Relaxed structures: P63/mmc Tl(0001) on P-6m2 MoP(10-11)

8 cells of Tl(0001) on 6 of MoP(10-11), with [1-540] along [11-2-3]; the film is strained by −0.4% and −2.9% in the plane and +2.1% along its normal. The learned potential PET-MAD placed the film on the substrate, for up to three pairs of terminations. DFT then relaxed up to 6 Å on each side of the interface, with the rest of the substrate held and the rest of the film rigid, and the same atoms of each slab alone.

The interface (Mo36P36Tl40), relaxed in r2SCAN+rVV10:
112
Lattice="-3.2292 8.4695 0 -8.073 -4.2347 0 0 0 38.4" pbc="T T F"
P -8.075 -3.061 6.88
P -9.69 1.174 6.88
P -6.461 1.174 6.88
P -3.231 1.174 6.88
P -8.075 5.409 6.88
P -4.846 5.409 6.88
Mo -8.075 -0.617 7.39
Mo -4.846 -0.617 7.39
Mo -1.617 -0.617 7.39
Mo -9.69 3.618 7.39
Mo -6.46 3.618 7.39
Mo -3.231 3.618 7.39
P -6.461 -1.264 9.02
P -3.232 -1.264 9.02
P -8.076 2.971 9.02
P -4.847 2.971 9.02
P -1.617 2.971 9.02
P -3.232 7.205 9.02
Mo -8.075 -3.096 9.381
Mo -9.69 1.138 9.381
Mo -6.46 1.138 9.381
Mo -3.231 1.138 9.381
Mo -8.075 5.373 9.381
Mo -4.846 5.373 9.381
P -8.076 0.536 11.112
P -4.847 0.536 11.112
P -1.617 0.536 11.112
P -9.69 4.771 11.112
P -6.461 4.771 11.112
P -3.232 4.771 11.112
Mo -6.46 -1.276 11.47
Mo -3.23 -1.276 11.47
Mo -8.074 2.959 11.47
Mo -4.845 2.959 11.47
Mo -1.616 2.959 11.47
Mo -3.23 7.194 11.47
P -8.075 -1.845 13.229
P -4.846 -1.846 13.228
P -9.69 2.392 13.226
P -6.46 2.393 13.226
P -3.231 2.392 13.228
P -4.846 6.624 13.227
Mo -8.078 0.578 13.561
Mo -4.85 0.577 13.56
Mo -1.621 0.576 13.561
Mo -9.692 4.812 13.562
Mo -6.463 4.812 13.562
Mo -3.233 4.814 13.562
P -6.468 -0.014 15.29
P -3.243 -0.016 15.293
P -8.081 4.214 15.305
P -4.85 4.216 15.302
P -1.621 4.22 15.296
P -3.241 8.451 15.297
Mo -8.086 -1.829 15.669
Mo -4.865 -1.835 15.672
Mo -9.699 2.403 15.667
Mo -6.463 2.407 15.665
Mo -3.234 2.41 15.665
Mo -4.864 6.633 15.668
P -6.494 -2.47 17.524
P -8.076 1.747 17.509
P -4.836 1.758 17.52
P -1.622 1.771 17.525
P -6.512 5.989 17.511
P -3.266 5.984 17.498
Mo -3.215 -0.052 17.64
Mo -6.447 -0.045 17.639
Mo -8.111 4.167 17.675
Mo -4.877 4.181 17.667
Mo -1.63 4.193 17.653
Mo -3.247 8.407 17.657
Tl -9.883 2.465 19.903
Tl -6.532 2.895 19.928
Tl -3.229 3.3 19.992
Tl -5.236 6.191 20.038
Tl -7.969 -0.438 20.082
Tl -4.59 0.136 20.172
Tl -8.798 5.54 20.232
Tl -1.076 0.72 20.255
Tl -9.667 0.534 22.763
Tl -6.252 1.069 22.775
Tl -2.814 1.582 22.83
Tl -7.408 -2.146 22.891
Tl -8.403 3.636 22.946
Tl -4.993 4.21 22.87
Tl -3.94 -1.636 22.958
Tl -3.741 7.346 22.971
Tl -5.727 -1.084 25.736
Tl -2.296 -0.554 25.736
Tl -7.947 1.563 25.736
Tl -4.516 2.093 25.736
Tl -1.085 2.622 25.736
Tl -10.167 4.21 25.736
Tl -6.736 4.739 25.736
Tl -3.305 5.269 25.736
Tl -7.572 -0.41 28.558
Tl -4.141 0.12 28.558
Tl -0.71 0.649 28.558
Tl -9.792 2.237 28.558
Tl -6.362 2.766 28.558
Tl -2.93 3.296 28.558
Tl -8.582 5.413 28.558
Tl -5.151 5.942 28.558
Tl -5.725 -1.091 31.411
Tl -2.294 -0.561 31.411
Tl -7.945 1.556 31.411
Tl -4.514 2.086 31.411
Tl -1.083 2.615 31.411
Tl -10.165 4.203 31.411
Tl -6.734 4.732 31.411
Tl -3.303 5.261 31.411

The strained slab of P63/mmc Tl(0001) alone (Tl40), relaxed in r2SCAN+rVV10:
40
Lattice="-3.2292 8.4695 0 -8.073 -4.2347 0 0 0 25.6" pbc="T T F"
Tl -6.157 -2.701 7.248
Tl -4.939 0.477 7.25
Tl -8.37 -0.051 7.253
Tl -1.51 1.005 7.251
Tl -10.597 2.592 7.255
Tl -7.163 3.124 7.254
Tl -3.729 3.652 7.258
Tl -5.956 6.297 7.253
Tl -7.937 -2.021 10.022
Tl -4.508 -1.492 10.021
Tl -6.723 1.157 10.023
Tl -3.294 1.683 10.025
Tl -8.945 3.804 10.022
Tl -5.513 4.332 10.025
Tl -2.08 4.861 10.026
Tl -4.305 7.507 10.023
Tl -6.255 -0.887 12.798
Tl -2.825 -0.358 12.798
Tl -8.476 1.76 12.798
Tl -5.045 2.289 12.798
Tl -1.613 2.818 12.798
Tl -10.696 4.406 12.798
Tl -7.265 4.936 12.798
Tl -3.834 5.465 12.798
Tl -5.881 -2.86 15.62
Tl -8.101 -0.213 15.62
Tl -4.67 0.316 15.62
Tl -1.239 0.845 15.62
Tl -10.321 2.434 15.62
Tl -6.89 2.963 15.62
Tl -3.459 3.492 15.62
Tl -5.679 6.139 15.62
Tl -6.253 -0.894 18.473
Tl -2.822 -0.365 18.473
Tl -8.474 1.753 18.473
Tl -5.043 2.282 18.473
Tl -1.611 2.811 18.473
Tl -10.694 4.399 18.473
Tl -7.263 4.929 18.473
Tl -3.832 5.458 18.473
